Relaxed structures: Fm-3m TaN(100) on Fd-3m PrMg2(111)

10 cells of TaN(100) on 3 of PrMg2(111), with [01-1] along [10-1]; the film is strained by +2.9% and −1.0% in the plane and −0.1% along its normal. The learned potential PET-MAD placed the film on the substrate, for up to three pairs of terminations. DFT then relaxed up to 6 Å on each side of the interface, with the rest of the substrate held and the rest of the film rigid, and the same atoms of each slab alone.

The interface (36 Mg, 60 N, 18 Pr and 60 Ta atoms), relaxed in r2SCAN+rVV10:
174
Lattice="6.1441 0 0 -3.072 15.9627 0 0 0 40.32" pbc="T T F"
Mg 1.529 0.885 6.942
Mg 4.587 0.884 6.94
Mg 3.059 3.533 6.945
Mg 1.515 6.205 6.94
Mg 4.601 6.206 6.942
Mg -0.013 8.854 6.945
Mg -1.557 11.526 6.94
Mg 1.529 11.527 6.942
Mg 3.059 14.175 6.945
Pr -0.014 3.541 8.752
Pr 3.058 8.862 8.752
Pr -0.014 14.183 8.752
Mg 3.067 1.768 9.407
Mg -0.005 7.089 9.407
Mg 3.067 12.41 9.407
Pr 6.138 0.003 9.954
Pr 3.066 5.324 9.954
Pr -0.006 10.645 9.954
Mg 3.072 0 11.897
Mg 1.536 2.661 11.897
Mg 4.608 2.661 11.897
Mg 0 5.321 11.897
Mg -1.536 7.981 11.897
Mg 1.536 7.981 11.897
Mg 3.072 10.642 11.897
Mg -1.536 13.302 11.897
Mg 1.536 13.302 11.897
Pr 0 0 13.778
Pr 3.072 5.321 13.778
Pr 0 10.642 13.778
Mg 0 3.547 14.405
Mg 3.072 8.868 14.405
Mg 0 14.189 14.405
Pr 3.066 1.76 15.071
Pr -0.001 7.092 15.136
Pr 3.074 12.437 15.053
Mg 3.071 7.024 16.799
Mg 1.565 15.092 16.846
Mg 1.575 4.438 16.918
Mg 4.581 4.44 16.933
Mg 0.001 12.376 16.899
Mg -1.565 15.086 16.852
Mg 0.002 1.784 16.96
Mg -1.525 9.757 16.952
Mg 1.53 9.756 16.956
Pr 3.065 12.196 19.154
Pr 3.057 1.583 19.413
Mg 3.075 15.929 19.45
Pr 0.023 7.5 19.568
Pr 3.088 8.386 19.749
Mg -0.001 10.847 19.665
Pr 0.018 14.267 19.713
Pr 0.037 3.917 19.791
Mg 3.102 5.013 19.797
N 3.082 11.115 21.823
N -0.026 11.188 21.877
N 3.08 1.413 21.998
N 0.075 1.691 22.078
N 3.206 4.658 22.133
N 0.056 4.657 22.229
Ta 1.718 6.262 22.232
Ta 4.496 6.338 22.236
N 0.029 7.88 22.185
N 3.069 8.095 22.182
Ta -1.444 9.655 22.207
Ta 1.449 9.67 22.223
Ta -1.543 12.641 22.22
Ta 1.517 12.573 22.224
N 3.037 14.178 22.186
N -0.004 14.302 22.206
Ta -1.721 15.91 22.216
Ta 1.707 15.95 22.208
Ta 4.576 2.996 22.291
Ta 1.748 3.136 22.274
Ta 3.215 1.543 24.245
Ta 0.011 11.038 24.192
Ta 3.042 11.118 24.199
Ta -0.112 1.492 24.324
Ta 0.214 4.705 24.313
Ta -0.123 7.898 24.325
Ta 3.226 7.853 24.274
Ta -0.148 14.285 24.328
Ta 3.207 14.307 24.333
N 1.595 0.074 24.39
N 1.52 2.961 24.432
N 4.692 3.282 24.443
Ta 2.986 4.699 24.368
N 4.68 6.146 24.415
N 1.534 6.469 24.412
N 1.575 9.427 24.399
N -1.578 9.562 24.402
N -1.532 12.602 24.401
N 1.509 12.773 24.402
N 1.491 15.738 24.376
N -0.014 11.055 26.411
N 3.051 11.325 26.404
N 3.072 1.457 26.452
N -0.005 1.762 26.486
N 0.012 4.662 26.502
N 3.079 4.969 26.516
N 3.08 7.895 26.474
N -0.004 8.173 26.492
N 3.039 14.21 26.503
N -0.01 14.526 26.498
Ta 1.374 0.014 26.608
Ta 4.743 0.006 26.608
Ta 1.689 3.187 26.604
Ta 4.462 3.206 26.617
Ta 1.403 6.43 26.62
Ta 4.761 6.413 26.606
Ta 1.66 9.624 26.623
Ta -1.41 12.776 26.618
Ta 1.36 12.763 26.608
Ta -1.677 9.637 26.655
Ta -0.001 1.341 28.638
Ta 3.071 1.341 28.638
Ta -0.001 4.533 28.638
Ta 3.071 4.533 28.638
Ta -0.001 7.726 28.638
Ta 3.071 7.726 28.638
Ta -0.001 10.918 28.638
Ta 3.071 10.918 28.638
Ta -0.001 14.111 28.638
Ta 3.071 14.111 28.638
N 1.536 2.927 28.81
N 4.607 2.927 28.81
N 1.535 6.12 28.81
N 4.607 6.12 28.81
N -1.536 9.312 28.81
N 1.536 9.312 28.81
N -1.537 12.505 28.81
N 1.535 12.505 28.81
N -1.537 15.697 28.81
N 1.535 15.697 28.81
N 0.007 1.459 30.828
N 3.079 1.459 30.828
N 0.007 4.651 30.828
N 3.079 4.651 30.828
N 0.007 7.844 30.828
N 3.079 7.844 30.828
N 0.007 11.036 30.828
N 3.079 11.036 30.828
N 0.007 14.229 30.828
N 3.079 14.229 30.828
Ta 1.543 3.044 31.057
Ta 4.615 3.044 31.057
Ta 1.543 6.236 31.057
Ta 4.615 6.236 31.057
Ta -1.529 9.429 31.057
Ta 1.543 9.429 31.057
Ta -1.529 12.621 31.057
Ta 1.543 12.621 31.057
Ta -1.529 15.814 31.057
Ta 1.543 15.814 31.057
Ta 0.002 1.288 32.979
Ta 3.074 1.288 32.979
Ta 0.002 4.481 32.979
Ta 3.074 4.481 32.979
Ta 0.002 7.673 32.979
Ta 3.074 7.673 32.979
Ta 0.002 10.866 32.979
Ta 3.074 10.866 32.979
Ta 0.002 14.058 32.979
Ta 3.074 14.058 32.979
N 1.54 2.891 33.327
N 4.612 2.891 33.327
N 1.54 6.083 33.327
N 4.612 6.083 33.327
N -1.532 9.276 33.327
N 1.54 9.276 33.327
N -1.532 12.468 33.327
N 1.54 12.468 33.327
N -1.532 15.661 33.327
N 1.54 15.661 33.327

The strained slab of Fm-3m TaN(100) alone (60 N and 60 Ta atoms), relaxed in r2SCAN+rVV10:
120
Lattice="6.1441 0 0 -3.072 15.9627 0 0 0 25.6" pbc="T T F"
N -0.049 1.59 7.15
N 3.069 1.597 7.147
N -0.003 4.79 7.147
N 3.023 4.783 7.15
N -0.049 7.975 7.15
N 3.069 7.982 7.147
N -0.003 11.175 7.148
N -0.05 14.361 7.149
N 3.069 14.368 7.147
N 3.023 11.168 7.15
Ta 1.515 0.024 7.505
Ta 1.509 3.172 7.495
Ta 4.587 3.217 7.505
Ta 1.515 6.409 7.504
Ta 4.581 6.364 7.495
Ta -1.557 9.602 7.505
Ta 1.509 9.557 7.495
Ta -1.564 12.75 7.495
Ta 1.515 12.794 7.505
Ta 1.508 15.942 7.494
Ta 2.891 1.528 9.45
Ta -0.181 4.72 9.449
Ta 2.891 7.913 9.45
Ta -0.181 11.105 9.45
Ta 2.891 14.298 9.45
Ta 0.12 1.526 9.453
Ta 3.192 4.719 9.453
Ta 0.12 7.912 9.453
Ta 3.192 11.104 9.453
Ta 0.12 14.297 9.453
N 4.579 0.098 9.584
N 4.575 2.971 9.584
N 1.507 3.291 9.584
N 1.503 6.164 9.584
N 4.579 6.483 9.584
N -1.569 9.356 9.584
N 1.507 9.676 9.584
N 1.503 12.549 9.584
N -1.565 12.868 9.584
N -1.569 15.741 9.584
N -0.035 1.671 11.619
N 3.045 1.663 11.618
N -0.027 4.855 11.618
N 3.037 4.864 11.619
N 3.045 8.048 11.618
N -0.035 8.056 11.619
N -0.027 11.241 11.618
N 3.037 11.249 11.619
N -0.035 14.441 11.619
N 3.045 14.433 11.618
Ta 1.504 0.067 11.808
Ta 4.581 0.072 11.837
Ta 1.509 3.265 11.837
Ta 4.576 3.26 11.808
Ta 1.504 6.452 11.808
Ta 4.581 6.457 11.837
Ta -1.568 9.645 11.808
Ta 1.509 9.65 11.837
Ta -1.563 12.842 11.837
Ta 1.504 12.838 11.808
Ta -0.04 1.246 13.813
Ta 3.033 1.246 13.813
Ta -0.04 4.439 13.813
Ta 3.033 4.439 13.813
Ta -0.04 7.631 13.813
Ta 3.032 7.631 13.813
Ta -0.04 10.823 13.813
Ta 3.033 10.823 13.813
Ta -0.04 14.016 13.813
Ta 3.032 14.016 13.813
N 1.497 2.832 13.985
N 4.569 2.832 13.985
N 1.497 6.025 13.985
N 4.569 6.025 13.985
N -1.575 9.217 13.985
N 1.497 9.217 13.985
N -1.575 12.41 13.985
N 1.497 12.41 13.985
N -1.575 15.603 13.985
N 1.497 15.603 13.985
N -0.032 1.364 16.003
N 3.04 1.364 16.003
N -0.032 4.556 16.003
N 3.04 4.556 16.003
N -0.032 7.749 16.003
N 3.04 7.749 16.003
N -0.032 10.941 16.003
N 3.04 10.941 16.003
N -0.032 14.134 16.003
N 3.04 14.134 16.003
Ta 1.504 2.949 16.233
Ta 4.576 2.949 16.233
Ta 1.504 6.141 16.233
Ta 4.576 6.141 16.233
Ta -1.568 9.334 16.233
Ta 1.504 9.334 16.233
Ta -1.568 12.527 16.233
Ta 1.504 12.527 16.233
Ta -1.568 15.719 16.233
Ta 1.504 15.719 16.233
Ta -0.036 1.194 18.154
Ta 3.036 1.194 18.154
Ta -0.036 4.386 18.154
Ta 3.036 4.386 18.154
Ta -0.036 7.579 18.154
Ta 3.036 7.579 18.154
Ta -0.036 10.771 18.154
Ta 3.036 10.771 18.154
Ta -0.036 13.964 18.154
Ta 3.036 13.964 18.154
N 1.501 2.796 18.502
N 4.573 2.796 18.502
N 1.501 5.988 18.502
N 4.574 5.988 18.502
N -1.571 9.181 18.502
N 1.501 9.181 18.502
N -1.571 12.373 18.502
N 1.501 12.373 18.502
N -1.571 15.566 18.502
N 1.501 15.566 18.502

The interface (36 Mg, 60 N, 18 Pr and 60 Ta atoms), relaxed in r2SCAN+rVV10:
174
Lattice="6.1441 0 0 -3.072 15.9627 0 0 0 40.32" pbc="T T F"
Pr 3.063 1.764 6.973
Pr -0.009 7.085 6.973
Pr 3.063 12.406 6.973
Mg 3.065 5.316 7.308
Mg -0.007 10.637 7.308
Mg 3.065 15.957 7.308
Pr 0.002 3.548 8.076
Pr 3.074 8.869 8.076
Pr 0.002 14.19 8.076
Mg 1.535 0.886 9.924
Mg 4.605 0.883 9.929
Mg 3.073 3.546 9.924
Mg 1.533 6.204 9.929
Mg 4.607 6.207 9.924
Mg 0.001 8.867 9.924
Mg -1.539 11.525 9.929
Mg 1.535 11.528 9.924
Mg 3.073 14.187 9.924
Pr 0 3.547 11.822
Pr 3.072 8.868 11.822
Pr 0 14.189 11.822
Mg 3.072 1.774 12.449
Mg 0 7.095 12.449
Mg 3.072 12.415 12.449
Pr 0 0 13.076
Pr 3.072 5.321 13.076
Pr 0 10.642 13.076
Mg 3.072 0 14.957
Mg 1.536 2.661 14.957
Mg 4.608 2.661 14.957
Mg 0 5.321 14.957
Mg -1.536 7.981 14.957
Mg 1.536 7.981 14.957
Mg 3.072 10.642 14.957
Mg -1.536 13.302 14.957
Mg 1.536 13.302 14.957
Pr 0.062 10.478 16.561
Pr -0.003 0.022 16.869
Pr 3.039 5.417 16.961
Mg -0.111 14.511 17.398
Mg 3.177 8.983 17.513
Mg -0.073 3.531 17.558
Pr 2.527 12.428 17.809
Mg -0.748 12.324 18.902
Pr 3.885 1.347 19.279
Pr 0.642 7.533 19.282
Mg 4.269 4.532 20.04
Mg -2.07 14.515 20.036
Mg 0.855 1.435 20.114
Mg 1.24 4.319 20.061
Mg 3.971 10.305 20.077
Mg 1.048 10.674 20.149
Mg 3.766 7.416 20.159
Mg 1.057 14.088 20.18
N 4.158 1.268 21.97
N 0.77 7.592 22.05
N 1.011 4.297 22.243
N 3.92 10.632 22.213
N -2.054 14.204 22.203
N 0.962 1.284 22.325
Ta 2.661 2.725 22.296
N 3.946 4.509 22.255
Ta -0.535 5.957 22.334
N 3.948 7.542 22.345
Ta 2.285 9.031 22.336
Ta -0.607 9.198 22.318
N 0.958 10.864 22.254
Ta -0.759 12.392 22.28
Ta 2.68 12.435 22.282
N 0.935 13.963 22.284
Ta 2.453 15.665 22.337
Ta -0.441 15.78 22.309
Ta 5.504 2.89 22.35
Ta 2.247 6.06 22.351
Ta 3.952 1.172 24.326
Ta 0.752 10.731 24.34
Ta -2.266 13.914 24.331
Ta 0.783 4.429 24.399
Ta 4.16 4.372 24.424
Ta 0.993 7.631 24.385
Ta -2.006 10.82 24.373
Ta 1.115 13.991 24.39
Ta 1.119 1.175 24.488
N 5.607 2.648 24.498
N 2.462 2.94 24.496
N 2.498 5.879 24.5
N -0.677 6.176 24.492
Ta 3.788 7.635 24.456
N -0.685 9.042 24.509
N 2.473 9.385 24.514
N 2.404 12.21 24.465
N -0.534 12.53 24.469
N -0.603 15.405 24.489
N 2.555 15.695 24.503
N 4.056 1.16 26.517
N -2.106 13.936 26.547
N 0.982 1.464 26.608
N 0.974 4.331 26.571
N 4.021 4.65 26.58
N 4.005 7.531 26.602
N 0.933 7.834 26.553
N 0.93 10.739 26.563
N -2.123 11.031 26.564
N 0.978 14.227 26.581
Ta 2.675 2.893 26.698
Ta 5.439 2.895 26.692
Ta -0.44 6.081 26.694
Ta 2.317 6.079 26.695
Ta -0.755 9.277 26.697
Ta 2.599 9.305 26.699
Ta -0.434 12.494 26.695
Ta 2.357 12.466 26.674
Ta -0.683 15.662 26.664
Ta 2.661 15.681 26.706
Ta 0.94 1.041 28.724
Ta 4.011 1.041 28.724
Ta 0.939 4.234 28.724
Ta 4.011 4.234 28.724
Ta 0.939 7.426 28.724
Ta 4.011 7.426 28.724
Ta 0.939 10.619 28.724
Ta 4.011 10.619 28.724
Ta -2.132 13.811 28.724
Ta 0.939 13.811 28.724
N 2.476 2.628 28.896
N 5.548 2.628 28.896
N -0.596 5.82 28.896
N 2.476 5.82 28.896
N -0.596 9.013 28.896
N 2.476 9.013 28.896
N -0.596 12.205 28.896
N 2.476 12.205 28.896
N -0.596 15.398 28.896
N 2.476 15.398 28.896
N 0.947 1.159 30.914
N 4.019 1.159 30.914
N 0.947 4.352 30.914
N 4.019 4.352 30.914
N 0.947 7.544 30.914
N 4.019 7.544 30.914
N 0.947 10.737 30.914
N 4.019 10.737 30.914
N -2.125 13.929 30.914
N 0.947 13.929 30.914
Ta 2.483 2.744 31.144
Ta 5.555 2.744 31.144
Ta -0.589 5.937 31.144
Ta 2.483 5.937 31.144
Ta -0.589 9.129 31.144
Ta 2.483 9.129 31.144
Ta -0.589 12.322 31.144
Ta 2.483 12.322 31.144
Ta -0.589 15.514 31.144
Ta 2.483 15.514 31.144
Ta 0.943 0.989 33.065
Ta 4.015 0.989 33.065
Ta 0.943 4.181 33.065
Ta 4.015 4.181 33.065
Ta 0.943 7.374 33.065
Ta 4.015 7.374 33.065
Ta 0.943 10.566 33.065
Ta 4.015 10.566 33.065
Ta -2.129 13.759 33.065
Ta 0.943 13.759 33.065
N 2.481 2.591 33.413
N 5.553 2.591 33.413
N -0.592 5.784 33.413
N 2.48 5.784 33.413
N -0.592 8.976 33.413
N 2.48 8.976 33.413
N -0.592 12.169 33.413
N 2.48 12.169 33.413
N -0.592 15.361 33.413
N 2.48 15.361 33.413
